Relaxed point defects in Sr2LaGa11O20 (Cm)

Each is one defect in a periodic cell, named by the atoms that it adds and removes. Nearby atoms may have rearranged, and its site needn't be the most stable one. Unless it was free, the lattice is the bulk crystal's, which may come from another functional.

Sr in place of one O atom (Ga22La2O39Sr5, charge +2), loosely relaxed in r2SCAN+rVV10:
68
Lattice="6.0159 5.812 4.8536 -6.0159 5.812 -4.8536 -3.1554 0 9.6464" pbc="T T T"
O -4.403 5.747 -1.133
Ga -1.041 7.679 -0.559
Ga -1.246 4.456 -0.408
O 1.43 1.701 1.336
Sr -3.784 5.988 1.317
O -1.4 7.499 1.291
O 1.327 9.787 1.336
O -1.684 4.249 1.376
O -5.742 4.259 1.445
O 2.274 7.024 1.973
Ga -1.977 2.537 2.131
Ga -1.969 9.095 2.117
La -0.02 5.834 2.731
Ga 0.992 1.551 3.127
Ga 0.909 9.975 3.136
O -0.812 1.6 3.188
Ga -6.282 4.345 3.202
Ga -6.541 7.372 3.155
O -3.373 8.599 3.286
O -0.887 10 3.266
O -3.309 2.933 3.378
O -2.88 5.839 3.676
Ga 2.977 7.349 3.81
Ga 2.875 4.349 3.862
O -5.814 5.948 4.099
O 1.74 8.752 4.248
O 1.808 2.755 4.33
O -0.731 4.211 4.379
O 1.697 5.804 4.367
O -0.674 7.421 4.405
Ga -2.568 4.217 4.468
Ga -2.498 7.453 4.47
Sr -1.662 11.574 5.001
Sr 5.853 5.82 5.073
Ga 0.386 3.25 5.478
Ga 0.455 8.383 5.537
O 3.554 4.451 5.66
O 3.534 7.182 5.668
O -0.063 1.602 6.236
Sr -5.298 7.768 6.151
O -3.005 4.115 6.275
Sr -5.514 4.718 6.311
Ga 2.187 5.829 6.268
O -2.817 7.598 6.284
O 0.775 4.472 6.789
O 0.75 7.178 6.885
Ga -3.437 2.435 7.045
Ga -3.225 9.232 7.301
La -1.412 5.825 7.482
O -2.063 10.489 7.855
O -4.907 3.031 8.089
O 2.605 5.784 8.143
O -4.769 6.039 8.306
O -2.313 1.884 8.363
Ga 1.454 4.288 8.643
Ga 1.484 7.335 8.737
O -2.312 7.497 8.944
O -0.047 3.069 9.011
O 0.206 5.848 9.234
O 0.221 8.824 9.292
O -2.579 4.675 9.402
Ga -1.603 3.334 10.088
Ga -1.275 8.163 10.254
O 1.931 4.211 10.612
O 2.087 7.07 10.606
Ga 0.632 5.667 11.089
O -0.701 4.188 11.605
O 0.993 5.784 12.951

Sr in place of one O atom (Ga22La2O39Sr5, charge +4), loosely relaxed in r2SCAN+rVV10:
68
Lattice="6.0159 5.812 4.8536 -6.0159 5.812 -4.8536 -3.1554 0 9.6464" pbc="T T T"
Sr -6.014 5.811 -4.807
O -4.388 4.247 -3.539
O -4.391 7.377 -3.539
Ga -4.828 4.217 -1.753
Ga -4.829 7.405 -1.753
O -4.296 5.811 -1.057
Ga -1.056 4.258 -0.424
Ga -1.056 7.368 -0.424
Sr -7.957 5.812 1.236
O -1.601 4.319 1.335
O -1.605 7.306 1.334
Sr -3.955 5.813 1.385
O 2.339 4.473 1.947
O 2.342 7.153 1.948
Ga -1.951 2.677 2.012
Ga -1.953 8.948 2.011
La -0.048 5.815 2.717
O -0.636 1.774 2.956
O -0.635 9.85 2.952
Ga -6.456 4.193 3.137
Ga -6.456 7.431 3.138
O -3.209 2.811 3.391
O -3.208 8.816 3.392
O -2.959 5.814 3.632
O -5.872 5.812 3.698
Ga 3.016 4.29 3.796
Ga 3.018 7.334 3.796
O 1.714 5.812 4.214
O 1.777 2.888 4.289
O 1.776 8.733 4.288
Ga -2.621 4.226 4.477
O -0.78 4.282 4.465
O -0.781 7.345 4.468
Ga -2.622 7.401 4.477
Ga 0.375 3.26 5.436
Ga 0.377 8.365 5.438
O 3.439 4.521 5.81
O 3.441 7.102 5.811
Ga 1.854 5.812 5.999
Sr -5.451 5.811 6.128
O 0.026 1.646 6.207
O -3.125 4.201 6.246
O -3.129 7.422 6.245
O 0.03 9.979 6.207
O 0.813 4.456 6.863
O 0.817 7.17 6.864
Ga -3.52 2.545 6.975
Ga -3.522 9.079 6.973
La -1.654 5.813 7.56
O -2.276 1.554 7.907
Sr 3.986 5.812 7.932
O -2.275 10.068 7.905
O -4.84 2.868 8.212
O -4.841 8.757 8.212
O -4.423 5.813 8.323
Ga 1.303 4.101 8.729
Ga 1.305 7.524 8.729
O 0.365 5.813 9.087
O 0.171 2.777 9.241
O -2.36 4.195 9.186
O -2.36 7.428 9.189
O 0.171 8.847 9.24
Ga -1.274 3.257 10.327
Ga -1.272 8.367 10.327
O 2.038 4.465 10.476
O 2.039 7.161 10.477
Ga 0.57 5.812 11.053
O 1.024 5.812 12.926

Sr in place of one O atom (Ga22La2O39Sr5, charge +3, atomic moments summing to 0.6 μB), loosely relaxed in r2SCAN+rVV10:
68
Lattice="6.0159 5.812 4.8536 -6.0159 5.812 -4.8536 -3.1554 0 9.6464" pbc="T T T"
O -4.407 5.757 -1.144
Ga -1.233 4.401 -0.406
Ga -1.071 7.54 -0.436
O 1.434 1.729 1.327
Sr -3.803 5.933 1.31
O 1.298 9.812 1.334
O -5.777 4.242 1.449
O -1.673 4.229 1.372
O -1.407 7.475 1.371
O 2.217 7.029 1.934
Ga -1.991 2.529 2.127
Ga -1.979 9.117 2.135
La -0.05 5.797 2.771
Ga 0.992 1.562 3.113
Ga 0.895 9.985 3.136
O -0.811 1.587 3.157
Ga -6.234 4.379 3.226
Ga -6.518 7.384 3.173
O -3.386 8.591 3.279
O -0.898 9.983 3.306
O -3.322 2.921 3.38
O -2.854 5.794 3.638
Ga 2.949 7.356 3.797
Ga 2.843 4.378 3.866
O -5.769 5.969 4.119
O 1.732 8.763 4.249
O 1.818 2.76 4.319
O -0.739 4.177 4.414
O 1.677 5.811 4.38
Ga -2.513 7.411 4.416
O -0.69 7.394 4.431
Ga -2.576 4.19 4.482
Sr -1.632 0.011 4.97
Sr 5.842 5.852 5.07
Ga 0.406 3.23 5.492
Ga 0.449 8.373 5.532
O 3.574 4.44 5.644
O 3.506 7.183 5.664
O -2.824 7.545 6.247
Sr -5.308 7.818 6.218
O -0.033 1.589 6.255
O -3.015 4.12 6.286
Sr -5.533 4.724 6.321
Ga 2.183 5.839 6.275
O 0.775 4.471 6.793
O 0.733 7.172 6.893
Ga -3.434 2.427 7.041
Ga -2.925 9.203 7.12
La -1.369 5.777 7.44
O -2.031 10.538 7.877
O -4.91 3.013 8.081
O 2.599 5.773 8.148
O -4.781 6.011 8.33
O -2.293 1.922 8.364
Ga 1.464 4.278 8.648
Ga 1.474 7.332 8.743
O -2.412 7.753 8.805
O -0.028 3.08 9.035
O 0.199 5.837 9.239
O 0.197 8.814 9.291
O -2.572 4.728 9.403
Ga -1.6 3.361 10.078
Ga -1.324 8.199 10.235
O 2.08 7.06 10.606
O 1.971 4.182 10.655
Ga 0.633 5.677 11.096
O -0.676 4.193 11.606
O 0.963 5.805 12.952

Sr in place of one La atom (Ga22LaO40Sr5, charge -1), loosely relaxed in r2SCAN+rVV10:
68
Lattice="6.0159 5.812 4.8536 -6.0159 5.812 -4.8536 -3.1554 0 9.6464" pbc="T T T"
Ga -4.917 4.236 -1.739
Ga -4.915 7.385 -1.739
O -1.609 5.814 -1.059
O -4.389 5.809 -0.995
Ga -1.087 4.228 -0.338
Ga -1.085 7.398 -0.338
O 1.63 1.602 1.346
O 1.627 10.019 1.345
Sr -3.856 5.817 1.387
O -1.542 4.187 1.46
O -1.541 7.436 1.459
O 2.297 4.462 1.989
O 2.299 7.161 1.987
Ga -1.93 2.487 2.159
Ga -1.931 9.136 2.159
La 0.038 5.812 2.745
O -0.717 1.568 3.148
Ga -6.485 4.235 3.095
Ga -6.487 7.387 3.097
O -0.719 10.05 3.153
O -3.295 2.92 3.341
O -3.299 8.699 3.337
O -2.978 5.811 3.667
Ga 3.01 4.276 3.815
O -5.835 5.811 3.767
Ga 3.011 7.347 3.813
O 1.745 2.868 4.274
O 1.741 8.747 4.268
O -0.797 4.219 4.405
O 1.737 5.81 4.365
O -0.799 7.401 4.41
Ga -2.64 4.214 4.478
Ga -2.642 7.409 4.477
Sr 5.927 5.813 4.964
Ga 0.388 3.286 5.464
Ga 0.388 8.336 5.464
O 3.586 4.451 5.668
O 3.588 7.171 5.667
O 0.031 1.615 6.172
O -3.169 4.192 6.235
Sr -5.386 5.808 6.219
Ga 2.202 5.813 6.249
O -3.17 7.431 6.234
O 0.038 10.009 6.172
O 0.804 4.452 6.794
O 0.811 7.173 6.796
Ga -3.483 2.507 6.994
Ga -3.482 9.115 6.992
Sr -1.513 5.812 7.518
O -2.289 1.549 7.984
O -2.286 10.082 7.972
O 2.627 5.809 8.109
O -4.873 2.925 8.157
O -4.869 8.705 8.161
Ga 1.423 4.297 8.655
Ga 1.425 7.325 8.659
O 0.152 2.884 9.097
O 0.153 8.739 9.097
O -2.428 4.204 9.242
O 0.207 5.812 9.212
O -2.426 7.426 9.235
Sr 4.366 5.812 9.791
Ga -1.228 3.294 10.268
Ga -1.226 8.328 10.268
O 2.013 4.439 10.515
O 2.02 7.179 10.517
Ga 0.632 5.81 11.058
O 1.009 5.812 12.921

Sr in place of one Ga atom (Ga21La2O40Sr5, charge -1), loosely relaxed in r2SCAN+rVV10:
68
Lattice="6.0159 5.812 4.8536 -6.0159 5.812 -4.8536 -3.1554 0 9.6464" pbc="T T T"
Ga -4.902 4.241 -1.654
Ga -4.902 7.381 -1.653
O -4.173 5.811 -1.035
Ga -1.102 4.192 -0.339
Ga -1.102 7.433 -0.339
O -2 1.558 0.641
O -2.001 10.063 0.639
O -5.934 4.241 1.315
O -5.934 7.381 1.315
O 1.572 1.585 1.415
O -1.557 4.265 1.45
Sr -3.835 5.811 1.402
O -1.561 7.358 1.448
O 1.575 10.04 1.415
O 2.328 4.431 1.957
O 2.331 7.195 1.958
Ga -1.798 2.53 2.175
Ga -1.799 9.093 2.174
La 0.147 5.817 2.604
Ga -6.47 4.214 3.08
Ga -6.468 7.408 3.081
O -0.709 1.58 3.297
O -3.282 2.88 3.276
O -3.283 8.745 3.275
O -0.71 10.048 3.292
O -3.241 5.813 3.739
Ga 3.081 4.245 3.766
Ga 3.082 7.379 3.767
O -6.078 5.81 3.864
O 1.793 5.812 4.07
O 1.732 2.924 4.339
O -0.825 4.248 4.309
O -0.824 7.38 4.307
O 1.732 8.698 4.339
Ga -2.669 4.222 4.411
Ga -2.668 7.404 4.411
Sr -9.136 5.813 4.806
Ga 0.269 3.284 5.455
Ga 0.271 8.339 5.456
O -3.056 4.208 6.213
Sr -5.448 5.814 6.225
O -3.057 7.416 6.212
Sr 2.314 5.811 6.263
Ga -3.506 2.564 6.963
O 0.395 4.332 6.959
O 0.399 7.289 6.957
Ga -3.508 9.06 6.962
La -1.608 5.816 7.614
O -2.275 1.606 7.885
O -2.277 10.016 7.886
O -4.955 3.077 8.009
O -4.957 8.546 8.008
O -4.433 5.812 8.475
O 2.502 5.811 8.476
Ga 1.356 4.262 8.71
Ga 1.357 7.361 8.709
O 0.218 2.759 9.211
O 0.217 8.861 9.208
O -2.414 4.135 9.274
O 0.053 5.812 9.25
O -2.415 7.489 9.277
Sr 4.273 5.812 9.987
Ga -1.2 3.218 10.303
Ga -1.2 8.406 10.304
O 1.92 4.403 10.558
O 1.923 7.218 10.558
Ga 0.608 5.812 11.069
O 1.065 5.811 12.893

La in place of one O atom (Ga22La3O39Sr4, charge +1), loosely relaxed in r2SCAN+rVV10:
68
Lattice="6.0159 5.812 4.8536 -6.0159 5.812 -4.8536 -3.1554 0 9.6464" pbc="T T T"
Ga -4.626 4.203 -1.686
Ga -4.631 7.41 -1.685
O -4.019 5.807 -1.043
Ga -1.115 4.235 -0.376
Ga -1.12 7.378 -0.376
O -1.828 1.577 0.814
O -1.821 10.027 0.807
O -1.648 4.452 1.368
Sr -3.953 5.798 1.387
O -1.656 7.157 1.367
O 2.321 4.431 2.093
O 2.322 7.183 2.095
Ga -1.617 2.837 2.211
Ga -1.609 8.772 2.209
La 0.244 5.805 2.486
O -0.475 1.694 3.182
O -0.468 9.92 3.171
O -3.184 2.752 3.288
O -3.172 8.88 3.295
O -6.248 5.801 3.76
O -3.42 5.813 3.807
Ga 3.105 4.286 4.026
Ga 3.107 7.326 4.026
O -0.897 4.17 4.053
O -0.894 7.446 4.05
O 1.733 5.809 4.332
O 1.786 2.911 4.437
Ga -2.733 4.215 4.386
Ga -2.73 7.408 4.387
O 1.792 8.704 4.436
Sr -8.916 5.804 4.735
Ga 0.161 3.228 5.3
Ga 0.171 8.378 5.299
O 0 1.572 6.129
Sr -5.322 5.811 6.072
O -0.001 10.033 6.127
O -7.381 4.222 6.168
O -3.086 4.188 6.185
Ga 1.461 5.794 6.236
O -7.392 7.393 6.168
O -3.084 7.43 6.184
O 0.186 7.218 6.747
O 0.167 4.386 6.751
Ga -3.605 2.591 6.959
Ga -3.61 9.025 6.957
La 4.028 5.802 7.47
La -1.739 5.81 7.69
O -2.296 1.63 7.8
O -2.299 9.98 7.799
Ga -0.452 1.682 7.914
Ga -0.455 9.92 7.912
O -4.993 3.035 8.086
O -4.998 8.575 8.082
O -4.278 5.807 8.318
Ga 1.374 4.413 8.675
Ga 1.384 7.195 8.678
O 0.256 2.865 9.125
O 0.25 8.735 9.119
O -0.021 5.803 9.308
O -2.433 4.142 9.42
O -2.438 7.47 9.428
Ga -1.108 3.275 10.343
Ga -1.108 8.338 10.344
O 1.864 4.454 10.589
O 1.864 7.161 10.595
Sr 3.988 5.806 10.724
Ga 0.516 5.808 11.182
O 1.046 5.805 13.033

La in place of one O atom (Ga22La3O39Sr4, charge +3), loosely relaxed in r2SCAN+rVV10:
68
Lattice="6.0159 5.812 4.8536 -6.0159 5.812 -4.8536 -3.1554 0 9.6464" pbc="T T T"
O -4.382 5.724 -1.181
Ga -1.043 7.696 -0.527
Ga -1.245 4.486 -0.422
O 1.49 1.712 1.332
Sr -3.774 5.988 1.297
O -1.386 7.509 1.307
O 1.267 9.771 1.319
O -1.676 4.249 1.357
O -5.701 4.268 1.471
O 2.265 7.004 1.948
Ga -1.978 2.542 2.12
Ga -1.984 9.103 2.127
La -0.052 5.827 2.766
O -0.803 1.493 3.061
Ga 0.992 1.539 3.126
Ga -6.549 7.364 3.144
Ga 0.878 9.959 3.124
Ga -6.239 4.371 3.227
O -3.402 8.589 3.282
O -3.286 2.916 3.393
O -0.908 9.891 3.367
O -2.844 5.832 3.645
Ga 2.961 7.344 3.797
Ga 2.881 4.346 3.871
O -5.79 5.988 4.141
O 1.7 8.716 4.215
O 1.822 2.732 4.332
O -0.732 4.124 4.327
O 1.69 5.775 4.361
Ga -2.567 4.218 4.47
Ga -2.503 7.45 4.453
O -0.694 7.319 4.556
Sr -1.658 11.57 5.003
Sr 5.821 5.861 5.105
Ga 0.396 3.246 5.478
Ga 0.462 8.393 5.556
O 3.564 4.46 5.671
O 3.499 7.198 5.654
La -5.306 7.859 6.136
O -0.067 1.597 6.234
O -3.005 4.135 6.275
Sr -5.569 4.699 6.346
Ga 2.185 5.846 6.266
O -2.912 7.592 6.266
O 0.76 4.481 6.781
O 0.769 7.19 6.912
Ga -3.442 2.455 7.045
La -1.388 5.857 7.429
Ga -3.139 9.238 7.376
O -2.019 10.555 7.843
O -4.911 3.044 8.095
O 2.615 5.772 8.144
O -4.775 6.086 8.291
O -2.308 1.951 8.394
Ga 1.454 4.309 8.622
Ga 1.499 7.34 8.75
O -2.304 7.608 8.852
O -0.031 3.06 9.027
O 0.216 5.836 9.232
O 0.234 8.839 9.314
O -2.577 4.737 9.395
Ga -1.659 3.335 10.023
Ga -1.283 8.16 10.242
O 1.919 4.161 10.649
O 2.096 7.059 10.623
Ga 0.632 5.674 11.091
O -0.654 4.127 11.586
O 0.985 5.783 12.953

La in place of one O atom (Ga22La3O39Sr4, charge +2, atomic moments summing to 0.8 μB), loosely relaxed in r2SCAN+rVV10:
68
Lattice="6.0159 5.812 4.8536 -6.0159 5.812 -4.8536 -3.1554 0 9.6464" pbc="T T T"
Ga -4.994 7.341 -1.728
O -4.368 5.7 -1.178
Ga -1.168 7.772 -0.504
Ga -1.241 4.488 -0.423
O 1.571 1.682 1.347
Sr -3.766 6.046 1.291
O 1.232 9.786 1.322
O -1.685 4.239 1.352
O -1.378 7.497 1.368
O -5.632 4.254 1.451
O 2.269 7.014 1.941
Ga -1.984 2.537 2.117
Ga -1.979 9.095 2.162
La -0.014 5.782 2.742
O -0.776 1.434 2.961
Ga 0.865 9.948 3.138
Ga -6.177 4.383 3.203
Ga -6.58 7.314 3.184
O -3.413 8.568 3.277
O -3.287 2.893 3.401
O -0.914 9.874 3.425
O -2.832 5.809 3.606
Ga 2.963 7.311 3.786
Ga 2.968 4.231 3.903
O -5.725 5.976 4.151
O 1.698 8.684 4.187
O -0.757 4.066 4.294
O 1.728 5.704 4.342
O 1.76 2.696 4.395
Ga -2.476 7.419 4.424
Ga -2.585 4.216 4.469
O -0.658 7.281 4.5
Sr 5.795 5.894 5.147
Ga 0.345 3.237 5.504
Ga 0.458 8.373 5.531
O 3.469 7.205 5.648
O 3.576 4.482 5.734
Ga 2.161 5.833 6.25
O -2.829 7.593 6.23
La -5.192 7.929 6.211
O -0.131 1.59 6.262
O -3.018 4.149 6.275
Sr -5.608 4.752 6.362
O 0.716 4.488 6.786
O 0.744 7.186 6.9
Ga -3.452 2.469 7.05
Ga -3.1 9.364 7.358
La -1.457 5.894 7.473
O -1.923 10.69 7.75
O -4.919 3.048 8.094
O 2.592 5.783 8.126
O -4.739 6.081 8.289
O -2.33 1.971 8.425
Ga 1.435 4.308 8.608
Ga 1.473 7.335 8.741
O -2.396 7.618 8.902
O -0.024 3.034 9.03
O 0.183 5.866 9.229
O 0.198 8.838 9.305
O -2.573 4.716 9.429
Sr 4.326 5.772 9.856
Ga -1.633 3.311 10.035
Ga -1.323 8.17 10.242
O 1.948 4.246 10.552
O 2.086 7.086 10.618
Ga 0.623 5.684 11.084
O -0.649 4.139 11.578
O 1.009 5.78 12.948

La in place of one O atom (Ga22La3O39Sr4, charge +4, atomic moments summing to 0.6 μB), loosely relaxed in r2SCAN+rVV10:
68
Lattice="6.0159 5.812 4.8536 -6.0159 5.812 -4.8536 -3.1554 0 9.6464" pbc="T T T"
O -4.39 5.738 -1.18
Ga -1.235 4.432 -0.416
Ga -1.076 7.561 -0.409
O 1.498 1.744 1.322
Sr -3.791 5.945 1.295
O 1.239 9.805 1.324
O -1.66 4.237 1.361
O -1.411 7.489 1.387
O -5.722 4.254 1.471
O 2.223 7.017 1.913
Ga -1.992 2.537 2.113
Ga -2 9.131 2.15
La -0.082 5.811 2.797
O -0.801 1.475 3.016
Ga 0.991 1.548 3.112
Ga 0.859 9.979 3.132
Ga -6.186 4.397 3.242
Ga -6.528 7.365 3.161
O -3.415 8.584 3.284
O -3.3 2.905 3.394
O -0.921 9.874 3.407
O -2.824 5.798 3.626
Ga 2.941 7.356 3.788
Ga 2.85 4.376 3.872
O -5.753 6.001 4.165
O 1.697 8.733 4.212
O 1.833 2.739 4.314
O -0.735 4.079 4.343
O 1.67 5.785 4.373
Ga -2.51 7.421 4.415
Ga -2.572 4.194 4.479
O -0.705 7.291 4.593
Sr -1.619 0.015 4.958
Sr 5.813 5.877 5.09
Ga 0.414 3.222 5.486
O 3.477 7.199 5.648
Ga 0.467 8.383 5.551
O 3.579 4.448 5.653
O -4.072 9.94 5.861
O -2.893 7.565 6.248
La -5.313 7.865 6.211
O -0.038 1.585 6.252
O -3.007 4.135 6.283
Ga 2.184 5.854 6.269
Sr -5.581 4.703 6.353
O 0.749 4.478 6.778
O 0.756 7.18 6.919
Ga -3.434 2.445 7.041
Ga -2.861 9.225 7.174
La -1.355 5.819 7.4
O -1.975 10.606 7.849
O -4.906 3.022 8.089
O 2.611 5.755 8.144
O -4.788 6.056 8.314
O -2.285 1.98 8.39
Ga 1.452 4.297 8.614
Ga 1.487 7.332 8.752
O -2.429 7.822 8.775
O -0.011 3.06 9.054
O 0.216 5.814 9.233
O 0.196 8.818 9.304
O -2.573 4.781 9.373
Ga -1.658 3.369 10.008
Ga -1.338 8.205 10.233
O 2.092 7.051 10.618
Ga 0.624 5.695 11.096
O -0.641 4.138 11.582
O 0.957 5.799 12.95

La in place of one Sr atom (Ga22La3O40Sr3, charge +1), loosely relaxed in r2SCAN+rVV10:
68
Lattice="6.0159 5.812 4.8536 -6.0159 5.812 -4.8536 -3.1554 0 9.6464" pbc="T T T"
Ga -4.816 4.256 -1.69
Ga -4.815 7.367 -1.689
O -4.465 5.811 -0.792
Ga -1.174 4.258 -0.354
Ga -1.172 7.371 -0.353
O -1.765 4.29 1.395
O -1.764 7.336 1.395
Sr -3.966 5.813 1.661
O 2.393 4.457 2.009
O 2.395 7.168 2.009
Ga -1.94 2.58 2.141
Ga -1.942 9.045 2.14
La 0.188 5.812 2.502
O -0.6 1.502 2.777
O -0.602 10.122 2.778
O -3.244 2.911 3.423
O -3.247 8.711 3.421
O -5.879 5.813 3.517
Ga 2.994 4.267 3.852
Ga 2.995 7.358 3.852
O -0.763 4.214 4.153
O -3.303 5.812 4.183
O -0.763 7.409 4.155
O 1.726 2.873 4.32
O 1.737 5.812 4.334
O 1.724 8.748 4.318
Ga -2.547 4.198 4.576
Ga -2.547 7.427 4.575
La 5.784 5.812 5.259
Ga 0.302 3.362 5.413
Ga 0.302 8.262 5.414
O 3.562 4.45 5.694
O 3.562 7.175 5.694
Sr -5.305 5.811 5.97
O -0.263 1.729 6.098
O -0.26 9.896 6.1
O -7.364 4.287 6.202
Ga 2.118 5.812 6.234
O -7.364 7.337 6.202
O -2.739 4.008 6.415
O -2.739 7.617 6.414
O 0.723 4.469 6.799
O 0.723 7.157 6.801
Ga -3.462 2.409 7.08
Ga -3.462 9.216 7.079
La -1.598 5.812 7.766
Ga -0.613 1.608 7.906
Ga -0.612 10.017 7.906
O -4.895 2.944 8.147
O 2.565 5.811 8.094
O -4.894 8.683 8.148
O -2.401 1.566 8.33
O -4.477 5.815 8.324
O -2.401 10.06 8.327
Ga 1.431 4.277 8.664
Ga 1.432 7.348 8.666
O 0.093 2.908 9.045
O 0.096 8.719 9.047
O 0.178 5.813 9.24
Sr 4.482 5.812 9.534
O -2.494 4.307 9.583
O -2.492 7.319 9.582
Ga -1.193 3.233 10.337
Ga -1.191 8.392 10.337
O 2.012 4.446 10.545
O 2.016 7.176 10.547
Ga 0.684 5.812 11.111
O 1.082 5.813 13.017

Ga in place of one O atom (Ga23La2O39Sr4, charge +1), loosely relaxed in r2SCAN+rVV10:
68
Lattice="6.0159 5.812 4.8536 -6.0159 5.812 -4.8536 -3.1554 0 9.6464" pbc="T T T"
Ga -4.851 7.36 -1.795
O -4.364 5.662 -1.242
O -1.609 5.915 -0.968
Ga -0.895 7.49 -0.375
Ga -1.015 4.28 -0.333
Sr -0.181 0.113 0.255
Sr -3.624 5.939 1.042
O 1.301 9.868 1.311
O -1.426 4.159 1.448
O -5.703 4.285 1.396
O -1.31 7.493 1.437
O 2.32 7.148 1.934
Ga -1.861 2.492 2.146
O 2.339 4.44 2.056
Ga -2.016 9.047 2.201
O -0.635 1.386 2.93
La -0.062 5.875 2.933
Ga -6.251 4.392 3.14
Ga 0.85 9.909 3.098
O -3.524 8.486 3.154
O -2.848 5.611 3.345
O -3.129 2.764 3.458
O -0.927 9.799 3.461
O -5.632 6.063 3.845
Ga 2.992 7.354 3.789
Ga 3.069 4.273 3.859
Ga -3.931 6.864 4.184
O 1.557 8.58 4.161
O 1.885 2.708 4.34
O -0.725 4.096 4.378
O 1.75 5.758 4.394
Ga -2.571 4.183 4.468
Sr -1.627 0.058 4.926
O -0.923 7.228 4.918
Ga 0.488 3.248 5.473
Ga -2.472 7.943 5.595
Ga 0.423 8.361 5.598
O 3.599 4.452 5.747
O 3.522 7.236 5.658
O -7.409 7.421 6.112
O -0.021 1.611 6.177
O -3.078 4.237 6.248
Ga 2.245 5.837 6.268
Sr -5.706 5.393 6.478
O 0.764 4.502 6.776
O 0.846 7.192 6.935
Ga -3.542 2.552 6.996
Ga -3.184 9.52 7.164
La -1.287 5.667 7.546
Ga -0.612 1.671 7.923
O -4.963 3.096 8.098
O 2.639 5.729 8.132
O -2.016 10.598 8.07
O -2.389 1.771 8.167
O -4.588 8.926 8.267
Ga 1.496 4.266 8.661
Ga 1.497 7.348 8.738
O -2.237 7.453 8.946
O 0.051 3.047 8.975
O 0.204 5.88 9.223
O 0.289 8.932 9.249
O -2.353 4.379 9.276
Ga -1.201 8.301 10.208
Ga -1.204 3.331 10.305
O 1.964 4.482 10.544
O 2.043 7.16 10.572
Ga 0.6 5.807 11.098
O 1.029 5.882 12.955

Ga in place of one O atom (Ga23La2O39Sr4, charge +3), loosely relaxed in r2SCAN+rVV10:
68
Lattice="6.0159 5.812 4.8536 -6.0159 5.812 -4.8536 -3.1554 0 9.6464" pbc="T T T"
Ga -4.99 4.274 -1.647
Ga -4.989 7.351 -1.647
O -4.204 5.812 -1.062
Ga -1.059 4.194 -0.344
Ga -1.063 7.436 -0.343
O -1.987 1.463 0.824
O -1.99 10.166 0.821
O 1.434 1.608 1.418
O -5.877 4.251 1.356
Sr -3.82 5.81 1.372
O -5.875 7.376 1.355
O 1.437 10.02 1.419
O -1.465 4.31 1.455
O -1.474 7.319 1.454
O 2.285 4.496 2.033
O 2.289 7.135 2.036
Ga -1.818 2.691 2.244
Ga -1.825 8.939 2.24
La 0.106 5.816 2.789
Ga -6.465 4.236 3.103
Ga -6.462 7.389 3.103
O -0.878 1.356 3.203
O -0.879 10.269 3.199
O -3.356 2.915 3.292
O -3.357 8.716 3.294
O -3.024 5.816 3.653
Ga 3.07 4.284 3.908
O -6.072 5.812 3.916
Ga 3.073 7.345 3.909
O -0.869 4.029 4.24
O -0.868 7.596 4.244
O 1.704 2.909 4.294
O 1.705 8.719 4.296
Ga -2.717 4.233 4.468
Ga -2.716 7.399 4.469
Sr -9.005 5.813 4.623
O 1.8 5.815 4.568
Ga 0.29 3.229 5.451
Ga 0.293 8.398 5.452
O -3.135 4.225 6.243
O -3.137 7.402 6.243
Sr -5.568 5.813 6.33
Ga 1.698 5.813 6.428
Ga -3.546 2.547 6.937
O 0.507 4.4 6.882
O 0.511 7.229 6.885
Ga -3.549 9.08 6.936
Ga 4.039 5.814 7.027
O -2.247 1.519 7.673
La -1.747 5.813 7.67
O -2.25 10.105 7.675
O -4.911 2.964 8.117
O -4.915 8.663 8.114
O -4.387 5.814 8.473
Ga 1.267 4.113 8.722
Ga 1.27 7.516 8.722
O 0.278 5.814 9.111
O -2.372 4.114 9.222
O -2.375 7.509 9.229
O 0.121 2.751 9.256
O 0.119 8.873 9.254
Sr 4.174 5.814 10.334
Ga -1.265 3.247 10.402
Ga -1.265 8.38 10.402
O 1.95 4.449 10.467
O 1.951 7.179 10.468
Ga 0.566 5.814 11.073
O 1.005 5.813 12.936

Ga in place of one O atom (Ga23La2O39Sr4, charge +5), loosely relaxed in r2SCAN+rVV10:
68
Lattice="6.0159 5.812 4.8536 -6.0159 5.812 -4.8536 -3.1554 0 9.6464" pbc="T T T"
Ga -4.938 4.227 -1.697
Ga -4.926 7.389 -1.699
O -4.231 5.804 -1.16
O -1.456 5.801 -1.074
Ga -1.044 7.412 -0.354
Ga -1.048 4.195 -0.343
Sr -7.784 5.807 0.655
O 1.316 1.628 1.335
Sr -3.723 5.803 1.275
O -5.718 7.369 1.35
O 1.288 9.986 1.335
O -5.723 4.247 1.351
O -1.446 4.186 1.462
O -1.439 7.413 1.452
O 2.313 4.476 1.933
O 2.302 7.137 1.921
Ga -1.938 2.673 2.316
Ga -1.938 8.936 2.284
La -0.045 5.799 2.771
Ga -6.363 4.235 3.068
Ga -6.36 7.382 3.066
O -0.827 1.394 3.202
O -0.847 10.209 3.21
O -3.35 2.923 3.439
O -3.348 8.685 3.412
O -2.879 5.806 3.604
Ga 3.006 4.287 3.733
Ga 2.989 7.325 3.709
O -6.105 5.809 3.934
O 1.749 8.701 4.249
O 1.754 2.913 4.252
O 1.754 5.813 4.316
O -0.845 4.065 4.405
Sr -8.861 5.814 4.386
O -0.838 7.534 4.404
Ga -2.693 7.356 4.539
Ga -2.7 4.264 4.552
Ga 0.396 3.232 5.484
Ga 0.389 8.383 5.485
O 3.545 4.53 5.992
O 3.516 7.069 6.041
Ga 1.878 5.819 6.124
O -3.233 4.277 6.292
Sr -5.54 5.817 6.313
O -3.228 7.338 6.28
Ga -3.524 2.552 6.927
O 0.805 4.445 6.859
O 0.788 7.18 6.869
Ga -3.518 9.061 6.924
Ga 4.565 5.8 6.976
O -2.138 1.566 7.55
La -1.659 5.804 7.613
O -2.142 10.056 7.557
O -4.791 2.792 8.272
O -4.795 8.806 8.255
Ga 1.275 4.096 8.749
Ga 1.261 7.519 8.76
O -2.373 4.178 9.14
O 0.329 5.804 9.07
O -2.369 7.444 9.122
O 0.108 2.758 9.232
O 0.105 8.867 9.243
Ga -1.319 3.254 10.311
Ga -1.331 8.367 10.308
O 1.972 4.454 10.479
O 1.961 7.157 10.488
Ga 0.581 5.802 11.031
O 0.996 5.808 12.954
